Relaxed structures: amorphous Hf52Si37Ta11 oxide

A learned potential made each cell by melting and quenching, and DFT then relaxed it at 0 K.

A cell of the glass, with its volume free (Hf17O68Si12Ta4), relaxed in r2SCAN+rVV10:
101
Lattice="11.0677 0 0 0 11.0677 0 0 0 11.0677" pbc="T T T"
O 10.685 0.414 0.263
O 8.238 5.583 0.288
O 1.382 9.196 0.364
O 3.946 8.11 0.54
O 2.345 5.926 0.797
O 1.578 2.272 0.938
Si 5.733 0.05 1.011
O 6.682 9.825 1.159
O 4.239 10.662 1.414
Ta 2.812 9.422 1.533
Si 8.063 9.144 1.585
Hf 1.339 4.285 1.686
O 10.339 4.544 1.835
O 5.395 5.941 1.924
Hf 7.322 5.861 1.938
Hf 0.163 1.121 2.104
O 6.238 1.15 2.065
O 9.522 2.097 2.205
O 7.893 7.697 2.236
O 3.283 4.167 2.432
Hf 3.512 6.317 2.419
O 9.086 10.041 2.421
O 1.815 10.794 2.604
Si 9.505 3.562 2.854
O 2.766 8.163 2.858
O 8.004 4.266 3.037
O 0.892 2.812 3.222
O 1.302 5.838 3.164
O 10.941 8.22 3.455
Si 6.038 1.008 3.687
O 10.909 0.294 3.966
Si 0.315 6.778 4.047
O 4.668 1.777 4.055
Hf 4.091 3.654 4.144
O 5.963 10.504 4.114
Hf 9.723 9.592 4.306
O 7.287 1.707 4.398
O 5.35 7.924 4.384
O 9.745 3.345 4.503
O 3.707 5.742 4.478
O 10.052 5.999 4.544
O 3.469 9.907 4.631
Ta 1.714 10.639 4.599
O 5.911 4.446 4.759
Si 5.015 9.424 4.863
O 8.205 8.572 4.99
Hf 7.701 3.499 5.127
Hf 0.712 2.776 5.238
O 1.976 1.143 5.424
O 2.632 3.637 5.46
O 1.099 6.984 5.532
O 0.453 9.619 5.617
Hf 5.365 6.374 5.689
O 8.202 5.098 6.327
O 8.926 10.534 6.312
O 0.516 4.424 6.423
Hf 2.396 5.538 6.351
Hf 10.11 5.728 6.544
O 5.231 9.433 6.497
O 10.677 1.743 6.592
O 3.839 6.855 6.75
O 7.902 2.439 6.897
O 9.944 7.713 6.92
O 6.754 7.151 7.015
Hf 8.138 8.633 6.968
Ta 9.13 1.089 7.231
Hf 0.907 8.427 7.243
O 2.613 9.455 7.27
O 5.545 4.85 7.353
Si 4.15 9.622 7.723
O 2.91 4.678 8.124
O 1.301 6.601 8.051
O 4.484 0.055 8.209
Hf 7.426 5.586 8.233
O 9.403 5.018 8.545
O 7.447 9.637 8.702
O 0.034 9.254 8.822
O 5.047 2.456 8.865
O 9.535 0.777 9.021
Ta 4.687 4.299 8.982
O 8.34 7.316 8.973
O 4.374 8.687 9.025
Si 4.634 1.015 9.469
O 0.867 1.934 9.523
O 6.349 4.797 9.728
Hf 1.98 5.655 9.832
O 4.088 6.201 9.826
Si 7.583 8.479 9.802
Si 10.455 1.527 10.148
O 3.215 1.096 10.25
Si 4.676 7.674 10.23
O 3.104 3.673 10.304
O 11.063 6.744 10.437
O 5.755 0.544 10.544
Si 2.157 2.311 10.463
O 9.642 2.868 10.526
Hf 9.857 4.842 10.522
O 6.287 7.754 10.462
Hf 10.774 8.664 10.58
O 0.759 4.341 10.694
O 8.681 8.865 11.061

A cell of the glass, with its volume free (Hf17O68Si12Ta4), relaxed in r2SCAN+rVV10:
101
Lattice="10.8432 0 0 0 10.8432 0 0 0 10.8432" pbc="T T T"
O 2.877 9.157 0.104
Si 7.684 3.689 0.15
O 9.317 3.858 0.308
O 7.323 2.113 0.393
Si 4.341 9.863 0.364
O 3.988 3.102 0.535
Hf 9.464 7.723 0.596
Hf 8.519 0.415 0.814
O 10.497 0.762 0.828
O 0.657 8.449 0.829
O 10.506 6.107 1.089
Hf 6.155 7.009 1.077
Ta 2.264 7.372 1.083
O 0.92 3.761 1.187
O 7.193 4.783 1.234
Si 10.389 4.557 1.317
Hf 1.08 1.867 1.717
O 4.074 7.293 1.724
O 8.982 9.424 1.685
O 4.41 10.361 1.923
O 1.731 10.695 1.9
Si 4.012 3.015 2.165
O 8.198 7.056 2.319
O 7.494 0.361 2.566
O 2.912 1.875 2.633
O 5.428 2.509 2.636
O 1.658 6.934 2.751
O 6.066 8.474 2.783
O 3.455 4.359 2.887
O 9.798 4.382 2.905
Hf 7.713 5.144 3.144
O 5.892 5.88 3.133
Hf 7.783 9.175 3.288
Ta 3.129 10.651 3.256
O 0.139 2.131 3.443
Hf 4.705 7.311 3.803
O 3.29 8.816 3.768
Hf 6.279 1.333 3.97
O 7.437 3.289 4.034
Si 10.653 3.547 4.154
O 1.097 9.819 4.319
O 4.383 0.621 4.4
O 1.2 4.361 4.376
Si 2.801 4.588 4.37
Hf 1.614 7.785 4.608
O 3.127 6.17 4.705
O 10.642 6.978 4.682
O 6.956 10.315 4.837
O 9.517 0.239 5.023
O 8.435 8.226 5.124
O 8.204 5.643 5.161
Si 0.16 10.573 5.409
O 9.752 3.524 5.465
O 3.494 3.638 5.475
Si 9.272 6.846 5.495
O 5.34 7.807 5.624
O 6.219 2.091 5.877
Hf 7.736 3.598 5.978
O 1.17 0.743 6.16
O 2.617 8.201 6.338
Hf 8.274 9.993 6.285
O 10.481 9.454 6.521
Hf 4.606 2.828 6.891
O 6.028 4.332 6.998
O 9.83 6.608 7.029
Ta 4.302 7.909 7.178
O 8.413 2.201 7.356
Si 1.358 1.053 7.744
O 7.07 10.689 7.72
O 2.885 1.584 7.937
O 8.428 8.66 7.918
O 0.358 2.31 8.011
O 3.54 6.344 8.211
O 5.969 7.08 8.192
O 4.823 9.362 8.152
O 9.473 4.274 8.313
O 1.002 5.347 8.299
Si 10.25 5.683 8.332
Si 9.68 2.638 8.352
Hf 10.45 8.636 8.376
O 5.322 1.829 8.595
O 3.949 3.789 8.728
O 0.951 10.592 8.66
O 1.438 7.878 8.764
Hf 5.451 5.217 8.885
Si 2.071 6.401 8.941
Hf 7.188 1.364 9.002
Hf 6.715 8.882 9.045
O 7.025 3.951 9.53
O 9.931 6.807 9.456
O 9.183 1.717 9.575
Ta 3.678 2.056 9.809
O 9.969 9.467 10.107
O 7.366 10.545 10.205
O 4.474 0.394 10.378
O 2.012 1.4 10.542
O 2.269 6.093 10.534
O 7.612 7.621 10.565
O 5.237 5.85 10.678
O 5.47 8.778 10.835
Hf 0.977 10.265 10.764

A cell of the glass, with its volume free (Hf17O68Si12Ta4), relaxed in r2SCAN+rVV10:
101
Lattice="11.1614 0 0 0 11.1614 0 0 0 11.1614" pbc="T T T"
O 0.708 10.425 0.033
Si 9.437 4.839 0.21
O 9.792 8.827 0.164
O 4.432 10.86 0.158
O 3.557 6.07 0.339
Si 6.851 3.264 0.527
O 7.197 8.901 0.465
O 0.936 7.802 0.71
O 9.418 6.362 0.776
O 10.063 3.84 1.326
O 5.826 4.208 1.343
O 1.033 2.308 1.441
O 3.968 8.53 1.427
O 7.503 2.131 1.456
Si 3.902 10.185 1.495
Hf 9.405 1.741 1.653
O 3.753 1.784 1.748
O 6.656 6.689 1.801
Hf 2.391 6.995 1.758
Hf 8.826 7.96 1.88
O 2.438 10.691 1.904
Hf 0.365 9.82 1.995
O 1.472 5.323 2.067
Hf 5.975 8.551 2.122
O 9.855 11.069 2.098
Si 6.399 5.221 2.467
O 5.046 10.398 2.668
Ta 2.22 1.391 2.757
Hf 0.283 3.989 2.85
O 7.843 4.654 2.934
O 10.31 8.573 2.895
O 7.634 9.209 2.986
O 1.667 8.434 3.108
O 10.103 2.3 3.445
O 0.79 0.135 3.466
O 5.3 5.299 3.663
O 1.657 2.926 3.871
O 8.492 6.927 3.879
O 10.33 5.101 3.976
Si 8.747 5.33 4.149
O 3.305 6.892 4.141
O 5.813 7.804 4.143
O 3.275 1.165 4.456
Si 2.423 8.297 4.533
Si 4.873 6.557 4.596
Hf 10.309 0.701 4.653
O 3.496 9.43 4.726
Hf 4.794 10.908 4.749
O 6.33 1.137 4.768
Hf 7.872 8.627 4.972
O 8.951 10.413 5.264
O 8.206 4.653 5.485
O 6.483 9.917 5.537
Hf 2.07 2.259 5.841
O 1.478 8.178 5.818
O 8.949 1.715 5.884
O 0.511 1.132 5.964
Ta 7.441 0.495 6.098
O 5.013 6.187 6.163
O 1.736 4.128 6.384
O 8.175 7.553 6.612
O 4.52 11.036 6.707
Hf 8.537 3.558 7.091
O 6.795 2.16 7.209
O 10.464 3.798 7.34
O 2.884 1.727 7.539
Si 0.682 4.577 7.527
O 0.517 6.19 7.511
Si 4.86 6.624 7.732
Hf 1.675 7.776 7.739
O 3.64 7.666 7.826
Si 3.634 0.355 7.921
O 7.336 10.823 7.942
Si 7.867 6.828 8.026
O 8.068 5.234 8.122
O 6.263 7.153 8.337
O 2.49 10.38 8.362
O 4.341 5.34 8.664
O 8.698 2.179 8.786
Hf 6.757 1.259 8.973
O 0.109 1.392 8.967
O 1.43 4.09 8.971
O 0.472 8.771 9.03
O 4.718 0.814 9.079
O 8.77 7.652 9.181
O 9.98 10.652 9.198
Ta 0.868 10.739 9.437
Si 9.596 1.091 9.59
O 1.714 6.604 9.672
Ta 2.98 5.223 9.965
Hf 8.365 9.476 10.117
O 2.184 1.092 10.223
O 10.553 5.117 10.224
O 8.119 0.397 10.375
Hf 0.961 2.647 10.435
Hf 10.894 7.214 10.364
O 5.938 2.511 10.549
O 2.933 3.463 10.799
Hf 4.036 1.634 10.93
O 10.191 1.838 10.952
O 7.994 4.205 10.98

A cell of the glass, with its volume free (Hf18O67Si13Ta2), relaxed in r2SCAN+rVV10:
100
Lattice="10.9857 0 0 0 10.9857 0 0 0 10.9857" pbc="T T T"
Si 1.317 3.579 0
O 5.685 10.125 0.075
O 10.747 10.822 0.203
O 4.337 4.837 0.307
Hf 3.651 9.527 0.338
O 8.136 10.97 0.316
O 4.713 7.841 0.619
O 2.465 3.003 0.942
O 10.972 3.876 0.856
O 8.046 3.985 0.854
O 3.538 0.556 0.954
Hf 4.444 2.795 0.986
Si 6.827 10.596 1.11
O 6.768 6.721 1.549
O 1.904 9.102 1.527
Ta 9.474 3.246 1.769
O 2.852 6.555 1.817
O 7.202 9.182 1.849
Hf 4.747 6.08 1.983
Hf 0.262 10.824 2.137
O 6.479 0.783 2.172
O 10.17 1.502 2.26
O 5.394 3.984 2.339
Si 1.863 7.667 2.414
O 0.381 7.046 2.527
Si 3.352 0.555 2.577
O 4.007 1.975 2.98
O 1.813 0.626 3.076
O 4.144 10.238 3.089
O 9.605 4.62 3.221
Ta 7.213 7.707 3.171
O 7.985 2.605 3.304
Si 7.302 1.135 3.543
O 5.258 7.675 3.626
O 9.091 7.806 3.633
O 2.34 8.004 3.929
O 10.778 10.127 3.931
O 4.239 5.398 3.974
O 7.112 5.954 4.088
O 8.204 10.939 4.071
Hf 4.707 3.458 4.165
Hf 10.593 6.335 4.182
O 6.106 1.536 4.644
Hf 8.063 4.208 4.647
Hf 3.719 9.145 4.719
O 0.818 2.45 4.941
O 1.012 5.107 4.981
O 7.21 8.634 5.024
Hf 9.219 9.422 5.112
Hf 0.881 0.493 5.387
Hf 5.424 6.278 5.403
O 6.076 4.133 5.501
O 2.434 10.359 5.493
O 3.194 3.428 5.561
Si 1.583 3.72 5.568
O 9.287 5.466 5.646
O 10.676 7.899 5.743
O 5.075 10.352 5.917
Si 5.772 0.798 6.1
O 8.693 2.999 6.132
O 10.048 0.01 6.219
O 4.678 8.036 6.256
O 7.154 0.172 6.723
O 4.222 5.604 6.836
O 4.968 1.86 6.936
Hf 6.474 9.048 6.908
O 6.853 6.597 7.052
O 1.175 3.755 7.214
Si 0.391 7.663 7.249
O 1.976 7.891 7.167
O 8.512 9.062 7.242
O 1.344 1.118 7.326
Hf 8.817 1.332 7.284
Hf 10.007 4.562 7.27
Hf 4.553 3.762 7.419
O 0 6.17 7.717
O 10.231 2.599 8.112
Si 0.87 2.371 8.162
Hf 3.674 7.956 8.182
O 6.217 4.273 8.429
Si 7.081 5.678 8.368
O 10.755 8.68 8.377
O 8.543 4.907 8.58
O 7.606 1.867 8.664
O 5.697 8.598 8.705
Si 9.279 9.239 8.694
O 9.399 10.908 8.982
O 3.558 3.775 9.082
O 3.663 6.482 9.38
O 3.13 9.322 9.506
O 1.172 2.532 9.73
O 6.763 6.312 9.801
O 8.379 8.62 9.868
Hf 7.465 3.237 10.004
Si 3.323 5.086 10.028
O 1.751 5.031 10.404
Si 9.443 0.537 10.56
O 9.254 2.144 10.727
O 5.865 2.415 10.716
Hf 6.581 8.028 10.708

A cell of the glass, with its volume free (Hf17O68Si12Ta4), relaxed in r2SCAN+rVV10:
101
Lattice="10.9089 0 0 0 10.9089 0 0 0 10.9089" pbc="T T T"
Hf 3.224 6.351 0.204
O 4.027 0.526 0.53
Si 5.955 3.894 0.58
O 7.462 4.53 0.621
O 10.597 9.573 0.63
O 6.284 10.056 0.612
O 0.526 1.43 0.689
O 1.673 5.2 0.712
O 4.989 5.031 1.233
Hf 8.437 6.344 1.291
Si 4.933 10.384 1.435
O 6.254 2.594 1.478
O 4.152 8.961 1.519
O 10.123 7.294 1.618
O 8.984 0.873 1.758
Si 0.27 8.645 1.896
Hf 8.612 2.759 2.011
O 1.421 7.457 2.127
O 9.438 4.878 2.21
Hf 0.488 5.589 2.201
Hf 10.872 0.507 2.345
O 1.498 9.798 2.275
O 3.486 6.348 2.468
O 7.11 7.174 2.514
Si 4.477 5.123 2.823
O 5.102 0.238 2.854
O 10.337 2.521 3.076
O 4.067 3.594 3.123
Hf 3.027 8.419 3.063
O 10.246 9.305 3.169
Hf 5.431 2.12 3.299
O 7.468 2.352 3.671
O 5.68 5.513 3.847
O 0.974 4.614 3.881
Si 6.274 7.068 3.912
O 4.927 7.977 4.092
O 0.831 0.763 4.18
O 10.727 7.162 4.642
O 3.247 9.764 4.586
Si 10.393 8.723 4.704
Hf 0.436 2.72 4.789
O 2.448 7.337 4.816
O 2.423 2.26 5.135
O 5.498 2.49 5.246
O 7.149 7.423 5.215
O 9.095 9.376 5.436
Hf 2.266 0.186 5.603
Hf 1.276 5.886 5.589
Hf 7.622 2.13 5.69
O 0.542 9.617 5.67
O 2.988 4.902 5.772
O 9.609 1.495 5.857
O 8.273 3.95 6.044
Hf 3.882 8.172 5.986
O 7.156 0.08 6.092
O 10.893 4.199 6.247
Hf 3.814 3.248 6.282
Hf 7.392 8.885 6.542
O 5.399 9.378 6.56
O 3.946 0.792 6.682
Hf 10.153 10.677 6.828
Si 9.445 4.587 6.947
O 9.359 6.219 7.039
O 0.989 1.003 7.085
O 4.624 6.738 7.172
O 2.612 9.173 7.24
O 1.319 6.773 7.426
Ta 5.635 0.225 7.457
O 6.601 1.967 7.49
O 5.298 4.021 7.729
O 2.644 2.964 7.852
O 9.025 9.269 7.894
O 6.898 7.646 8.182
Si 1.661 1.837 8.369
O 9.37 4.05 8.462
Ta 1.458 8.254 8.519
O 0.384 9.95 8.584
O 6.905 10.246 8.587
Ta 5.29 5.863 8.656
Si 5.966 2.871 8.806
Hf 8.719 6.854 8.794
O 5.011 1.48 9.094
O 7.239 5.349 9.071
O 0.416 2.432 9.176
O 4.491 10.002 9.194
O 2.437 0.793 9.343
O 3.587 5.498 9.392
O 10.567 7.781 9.371
O 7.408 2.864 9.584
Si 3.911 0.473 9.845
O 9.576 0.575 9.793
Si 8.436 4.159 9.849
Ta 9.743 9.569 9.836
Hf 6.185 8.921 9.914
O 5.232 3.735 10.084
O 2.372 7.882 10.096
O 5.276 7.116 10.243
Si 10.454 1.862 10.396
O 9.217 5.652 10.378
O 8.234 8.355 10.379
O 9.443 3.072 10.901

A cell of the glass, with its volume free (Hf17O68Si12Ta4), relaxed in r2SCAN+rVV10:
101
Lattice="11.1629 0 0 0 11.1629 0 0 0 11.1629" pbc="T T T"
O 5.515 2.294 0.002
O 10.8 9.23 0.229
O 1.354 0.443 0.261
Si 5.439 3.928 0.304
Hf 10.334 0.691 0.54
O 8.601 10.779 0.586
O 10.282 2.619 0.935
Si 0.36 3.675 0.915
O 5.658 9.512 1.114
Ta 5.686 0.466 1.259
O 1.72 2.888 1.381
O 3.935 0.431 1.586
O 9.126 7.837 1.568
Si 10.661 8.445 1.706
O 4.974 4.083 1.844
O 0.195 4.894 1.92
O 0.846 7.613 1.931
Hf 2.065 1.118 2.014
O 6.104 1.898 2.492
O 0.101 0.762 2.626
Si 5.567 8.976 2.657
O 6.733 7.956 2.92
O 10.497 9.496 2.914
Si 5.015 2.983 3.03
O 4.121 8.541 3.133
O 5.977 10.526 3.206
O 3.534 2.339 3.421
Hf 0.826 6.105 3.362
O 10.069 6.44 3.571
Ta 8.355 7.098 3.557
O 1.842 10.437 3.559
O 2.392 4.828 3.668
Si 0.191 10.648 3.659
O 7.435 5.472 3.96
O 5.203 3.949 4.359
Hf 2.943 9.07 4.695
O 1.803 7.406 4.777
Si 5.824 10.925 4.843
Ta 2.784 3.563 4.926
O 5.687 1.347 4.96
Si 6.42 4.886 5.073
O 8.561 7.982 5.108
O 10.786 10.736 5.129
O 1.247 2.503 5.287
O 4.507 10.155 5.364
O 0.335 5.449 5.565
O 7.115 10.479 5.662
O 5.615 6.024 5.852
O 7.087 3.796 6.06
O 3.843 2.683 6.394
O 2.714 4.863 6.367
O 1.925 9.803 6.352
Hf 5.84 2.397 6.622
O 10.29 3.291 6.631
O 3.583 7.801 6.647
Si 0.428 2.334 6.71
Si 10.455 4.909 6.68
O 9.077 5.694 6.765
Hf 1.686 6.719 6.767
O 11.029 7.958 6.823
Hf 11.14 10.047 6.98
Hf 9.05 7.646 7.128
O 7.056 8.159 7.166
O 0.203 0.873 7.312
Hf 5.403 7.163 7.443
O 9.16 9.783 7.543
Hf 7.141 10.16 7.63
O 6.228 0.861 7.902
O 1.373 2.815 7.95
Hf 3.068 9.506 8.035
O 0.167 5.35 8.072
Hf 3.18 3.684 8.176
O 5.156 9.323 8.202
O 3.279 0.334 8.382
O 5.138 3.156 8.447
O 6.718 5.811 8.446
O 1.876 7.839 8.507
O 2.952 5.585 8.689
O 1.064 10.127 8.895
Hf 1.341 1 9.314
O 8.879 7.545 9.263
Hf 4.731 1.364 9.368
O 4.794 7.106 9.507
O 7.251 9.702 9.647
Si 10.934 5.362 9.715
O 10.589 1.072 9.836
O 2.979 2.343 9.775
O 9.337 5.026 9.839
Ta 7.682 5.982 9.963
Si 3.636 6.085 10.087
O 3.336 9.301 10.167
O 0.12 6.815 10.272
Hf 5.381 8.972 10.284
Hf 1.449 8.299 10.402
O 0.575 4.196 10.513
O 4.288 4.701 10.621
O 5.447 11.107 10.56
Hf 8.614 8.915 10.871
O 7.008 7.542 10.98
O 6.834 4.677 11.123
O 2.718 6.871 11.106
